Relaxed crystal structures

Ba3AlO (Pm-3m), relaxed in r2SCAN:
{"group": "Pm-3m", "cell": {"a": 5.473}, "sites": [["Ba", "3c", 0, 0.5, 0.5], ["Al", "1a", 0, 0, 0], ["O", "1b", 0.5, 0.5, 0.5]]}

RbNpO3 (Pm-3m), relaxed in r2SCAN:
{"group": "Pm-3m", "cell": {"a": 4.309}, "sites": [["Rb", "1a", 0, 0, 0], ["Np", "1b", 0.5, 0.5, 0.5], ["O", "3c", 0, 0.5, 0.5]]}

BaScO3 (Pm-3m), relaxed in r2SCAN:
{"group": "Pm-3m", "cell": {"a": 4.177}, "sites": [["Ba", "1a", 0, 0, 0], ["Sc", "1b", 0.5, 0.5, 0.5], ["O", "3c", 0, 0.5, 0.5]]}

BaPaO3 (Pm-3m), relaxed in r2SCAN:
{"group": "Pm-3m", "cell": {"a": 4.49}, "sites": [["Ba", "1a", 0, 0, 0], ["Pa", "1b", 0.5, 0.5, 0.5], ["O", "3c", 0, 0.5, 0.5]]}

AcMnO3 (Pm-3m), relaxed in r2SCAN:
{"group": "Pm-3m", "cell": {"a": 3.962}, "sites": [["Mn", "1a", 0, 0, 0], ["Ac", "1b", 0.5, 0.5, 0.5], ["O", "3d", 0.5, 0, 0]]}

Eu3InO (Pm-3m), relaxed in r2SCAN:
{"group": "Pm-3m", "cell": {"a": 5.04}, "sites": [["Eu", "3c", 0, 0.5, 0.5], ["In", "1a", 0, 0, 0], ["O", "1b", 0.5, 0.5, 0.5]]}

BaPuO3 (Pm-3m), relaxed in r2SCAN:
{"group": "Pm-3m", "cell": {"a": 4.393}, "sites": [["Ba", "1a", 0, 0, 0], ["Pu", "1b", 0.5, 0.5, 0.5], ["O", "3c", 0, 0.5, 0.5]]}

BaNpO3 (Pm-3m), relaxed in r2SCAN:
{"group": "Pm-3m", "cell": {"a": 4.434}, "sites": [["Ba", "1a", 0, 0, 0], ["Np", "1b", 0.5, 0.5, 0.5], ["O", "3c", 0, 0.5, 0.5]]}

SrVO3 (Pm-3m), relaxed in r2SCAN:
{"group": "Pm-3m", "cell": {"a": 3.841}, "sites": [["Sr", "1a", 0, 0, 0], ["V", "1b", 0.5, 0.5, 0.5], ["O", "3c", 0, 0.5, 0.5]]}

EuTiO3 (Pm-3m), relaxed in r2SCAN:
{"group": "Pm-3m", "cell": {"a": 3.899}, "sites": [["Eu", "1a", 0, 0, 0], ["Ti", "1b", 0.5, 0.5, 0.5], ["O", "3c", 0, 0.5, 0.5]]}

AcVO3 (Pm-3m), relaxed in r2SCAN:
{"group": "Pm-3m", "cell": {"a": 3.961}, "sites": [["Ac", "1a", 0, 0, 0], ["V", "1b", 0.5, 0.5, 0.5], ["O", "3c", 0, 0.5, 0.5]]}

SrTiO3 (Pm-3m), relaxed in r2SCAN:
{"group": "Pm-3m", "cell": {"a": 3.907}, "sites": [["Sr", "1a", 0, 0, 0], ["Ti", "1b", 0.5, 0.5, 0.5], ["O", "3c", 0, 0.5, 0.5]]}
